Relaxed crystal structures

Y2Au3Cd3 (R3m), relaxed in r2SCAN:
{"group": "R3m", "cell": {"a": 4.931, "c": 24.186}, "sites": [["Y", "3a", 0, 0, 0], ["Y", "3a", 0, 0, 0.489], ["Au", "3a", 0, 0, 0.1219], ["Au", "3a", 0, 0, 0.3637], ["Au", "3a", 0, 0, 0.8743], ["Cd", "3a", 0, 0, 0.242], ["Cd", "3a", 0, 0, 0.6171], ["Cd", "3a", 0, 0, 0.7461]]}

KAu2Cd4 (P42/mnm), relaxed in r2SCAN:
{"group": "P4_2/mnm", "cell": {"a": 8.537, "c": 4.515}, "sites": [["K", "2a", 0, 0, 0], ["Au", "4f", 0.2779, 0.2779, 0], ["Cd", "8i", 0.1587, 0.5882, 0]]}

KAu2Cd4 (I4/mmm), relaxed in r2SCAN:
{"group": "I4/mmm", "cell": {"a": 7.357, "c": 5.706}, "sites": [["K", "2a", 0, 0, 0], ["Au", "4d", 0, 0.5, 0.25], ["Cd", "8h", 0.3035, 0.3035, 0]]}

KAu2Cd4 (P42/mnm), relaxed in PBEsol:
{"group": "P4_2/mnm", "cell": {"a": 8.446, "c": 4.476}, "sites": [["K", "2a", 0, 0, 0], ["Au", "4f", 0.2776, 0.2776, 0], ["Cd", "8i", 0.1569, 0.589, 0]]}

TbAuCd (P-62m), relaxed in r2SCAN:
{"group": "P-62m", "cell": {"a": 7.705, "c": 3.955}, "sites": [["Tb", "3f", 0.4047, 0, 0], ["Au", "1a", 0, 0, 0], ["Au", "2d", "1/3", "2/3", 0.5], ["Cd", "3g", 0.7409, 0, 0.5]]}

KAuCd2 (R3m), relaxed in r2SCAN:
{"group": "R3m", "cell": {"a": 4.843, "c": 18.128}, "sites": [["K", "3a", 0, 0, 0], ["Au", "3a", 0, 0, 0.1836], ["Cd", "3a", 0, 0, 0.5191], ["Cd", "3a", 0, 0, 0.8119]]}

KAuCd3 (Cmcm), relaxed in r2SCAN:
{"group": "Cmcm", "cell": {"a": 6.796, "b": 12.053, "c": 6.575}, "sites": [["K", "4c", 0, 0.2436, 0.25], ["Au", "4c", 0, 0.6419, 0.25], ["Cd", "4c", 0, 0.8688, 0.25], ["Cd", "8e", 0.2705, 0, 0]]}

KAuCd3 (I4mm), relaxed in r2SCAN:
{"group": "I4mm", "cell": {"a": 4.665, "c": 12.298}, "sites": [["K", "2a", 0, 0, 0], ["Au", "2a", 0, 0, 0.6072], ["Cd", "2a", 0, 0, 0.385], ["Cd", "4b", 0, 0.5, 0.2377]]}

KAuCd2 (Cmcm), relaxed in r2SCAN:
{"group": "Cmcm", "cell": {"a": 4.736, "b": 11.182, "c": 7.875}, "sites": [["K", "4c", 0, 0.4348, 0.25], ["Au", "4c", 0, 0.7213, 0.25], ["Cd", "8f", 0, 0.1433, 0.0589]]}
